Relaxed structures from a DFT study of N at the (10-12)[1-210] symmetric tilt grain boundary in hcp Ru

They can include metastable forms and reference structures, such as a clean host or a free molecule. Learned potentials proposed many of the starting structures, and made any amorphous part.

A bicrystal and its third vector (NRu128), relaxed in r2SCAN:
129
Lattice="5.4082 6.3328 0.001 -5.4082 6.3328 0.001 0 0.0041 25.4705" pbc="T T T"
Ru -2.703 3.844 -0.001
Ru 0.001 3.845 0.001
Ru 2.706 3.845 0
Ru 0.002 10.177 0
Ru -4.055 5.695 1.309
Ru -1.35 5.694 1.308
Ru 1.353 5.696 1.305
Ru 4.057 5.694 1.308
Ru -1.35 2.962 1.951
Ru 1.353 2.959 1.951
Ru -1.351 9.295 1.952
Ru 1.353 9.294 1.951
Ru 0.001 0.965 2.925
Ru -2.702 7.297 2.925
Ru 0.002 7.299 2.917
Ru 2.705 7.299 2.917
Ru -2.703 4.721 3.441
Ru 0.002 4.718 3.44
Ru 2.704 4.718 3.439
Ru 0.002 11.054 3.442
Ru -1.352 2.731 4.532
Ru 1.353 2.731 4.531
Ru -1.349 9.064 4.533
Ru 1.353 9.067 4.53
Ru -4.055 6.472 5.026
Ru -1.352 6.473 5.021
Ru 1.353 6.476 5.018
Ru 4.058 6.473 5.021
Ru -2.704 4.456 6.079
Ru -0.003 4.459 6.068
Ru 2.71 4.459 6.067
Ru 0.002 10.789 6.08
Ru -0.001 1.856 6.622
Ru -2.701 8.188 6.622
Ru 0.002 8.191 6.626
Ru 2.705 8.191 6.627
Ru 1.353 6.193 7.648
Ru -4.055 6.182 7.675
Ru -1.352 6.179 7.662
Ru 4.059 6.179 7.662
Ru 1.353 3.588 8.134
Ru -1.352 3.591 8.168
Ru -1.35 9.924 8.169
Ru 1.353 9.926 8.175
Ru 0 1.596 9.267
Ru -2.701 7.929 9.267
Ru -0.002 7.945 9.278
Ru 2.709 7.945 9.278
Ru -0.022 5.373 9.705
Ru 2.729 5.373 9.704
Ru -2.691 5.36 9.783
Ru -0.01 11.693 9.784
Ru 1.353 3.315 10.685
Ru -1.362 3.355 10.765
Ru -1.34 9.687 10.766
Ru 1.353 9.734 10.765
Ru -4.055 6.953 11.419
Ru -1.359 6.964 11.417
Ru 1.353 6.964 11.377
Ru 4.066 6.963 11.417
N 1.353 5.014 11.722
Ru 0 2.47 12.732
Ru -2.695 5.075 12.737
Ru -2.702 8.803 12.733
Ru 0.012 8.81 12.73
Ru 2.695 8.81 12.73
Ru -0.007 11.408 12.738
Ru -0.084 5.058 13.033
Ru 2.79 5.059 13.031
Ru -4.055 6.969 14.061
Ru -1.374 7.026 14.091
Ru 4.08 7.026 14.091
Ru 1.353 7.065 14.145
Ru 1.353 3.339 14.716
Ru -1.348 3.363 14.72
Ru -1.353 9.696 14.721
Ru 1.353 9.698 14.712
Ru -2.704 5.364 15.685
Ru 0.002 5.352 15.695
Ru 2.705 5.352 15.693
Ru 0.002 11.697 15.685
Ru -0.001 1.603 16.215
Ru -2.701 7.935 16.215
Ru 0.003 7.94 16.236
Ru 2.703 7.94 16.236
Ru -1.349 3.601 17.298
Ru 1.353 3.606 17.302
Ru -1.352 9.934 17.299
Ru 1.353 9.941 17.309
Ru -4.055 6.188 17.792
Ru -1.353 6.193 17.798
Ru 1.353 6.202 17.82
Ru 4.06 6.193 17.798
Ru 0.003 1.874 18.851
Ru -2.705 8.206 18.851
Ru -0.002 8.201 18.854
Ru 2.709 8.201 18.854
Ru -2.704 4.466 19.389
Ru 0.003 4.471 19.392
Ru 2.704 4.471 19.391
Ru 0.002 10.799 19.39
Ru -4.055 6.487 20.449
Ru -1.352 6.481 20.444
Ru 4.059 6.481 20.444
Ru 1.353 6.481 20.451
Ru -1.351 2.741 20.937
Ru 1.353 2.74 20.938
Ru -1.351 9.074 20.939
Ru 1.353 9.073 20.939
Ru -2.703 4.728 22.023
Ru 0 4.731 22.025
Ru 2.707 4.732 22.024
Ru 0.002 11.061 22.024
Ru 0 7.309 22.549
Ru 2.706 7.309 22.549
Ru 0.002 0.977 22.552
Ru -2.704 7.31 22.552
Ru -1.351 2.972 23.518
Ru 1.353 2.975 23.519
Ru -1.351 9.304 23.519
Ru 1.353 9.305 23.519
Ru -4.055 5.704 24.161
Ru -1.352 5.701 24.159
Ru 1.353 5.701 24.158
Ru 4.059 5.701 24.159
Ru 0.002 1.259 25.465
Ru -2.704 7.592 25.465
Ru 0.002 7.591 25.467
Ru 2.705 7.591 25.467

A bicrystal and its third vector (NRu64), relaxed in r2SCAN:
65
Lattice="5.4082 0 0 2.7041 6.3328 0.0054 0 0.0216 25.5735" pbc="T T T"
Ru 4.058 5.702 1.301
Ru 6.762 5.696 1.305
Ru 1.354 2.967 1.946
Ru 4.058 2.969 1.949
Ru 2.706 0.971 2.912
Ru 5.409 0.971 2.912
Ru 2.707 4.726 3.439
Ru 5.408 4.726 3.439
Ru 1.354 2.74 4.528
Ru 4.058 2.735 4.528
Ru 4.058 0.15 5.01
Ru 1.354 0.151 5.014
Ru 2.706 4.464 6.067
Ru 5.41 4.463 6.068
Ru 2.703 1.863 6.628
Ru 5.412 1.863 6.628
Ru 6.762 6.19 7.641
Ru 4.058 6.191 7.657
Ru 6.762 3.594 8.149
Ru 4.058 3.601 8.169
Ru 2.713 1.613 9.3
Ru 5.403 1.613 9.3
Ru 2.741 5.386 9.701
Ru 5.375 5.386 9.701
Ru 6.762 3.331 10.715
Ru 4.058 3.397 10.784
Ru 4.057 0.588 11.417
Ru 1.354 0.655 11.439
N 6.762 4.994 11.787
Ru 2.735 2.477 12.771
Ru 5.381 2.477 12.771
Ru 2.769 5.087 13.126
Ru 5.347 5.087 13.126
Ru 1.354 0.749 14.185
Ru 4.058 0.784 14.233
Ru 4.058 3.392 14.79
Ru 6.762 3.384 14.795
Ru 2.705 5.385 15.783
Ru 5.411 5.385 15.783
Ru 2.698 1.633 16.329
Ru 5.418 1.633 16.329
Ru 4.058 3.647 17.393
Ru 6.762 3.642 17.384
Ru 4.058 6.228 17.892
Ru 6.762 6.242 17.916
Ru 2.704 1.91 18.95
Ru 5.411 1.91 18.95
Ru 2.705 4.503 19.483
Ru 5.41 4.503 19.483
Ru 4.058 0.185 20.543
Ru 1.354 0.193 20.55
Ru 1.354 2.775 21.034
Ru 4.058 2.781 21.039
Ru 2.704 4.768 22.115
Ru 5.411 4.768 22.115
Ru 2.704 1.015 22.649
Ru 5.411 1.015 22.649
Ru 1.354 3.013 23.619
Ru 4.058 3.009 23.614
Ru 4.058 5.747 24.261
Ru 6.762 5.738 24.258
Ru 2.706 1.283 25.565
Ru 5.41 1.283 25.565
Ru 2.711 3.869 25.568
Ru 5.405 3.869 25.568
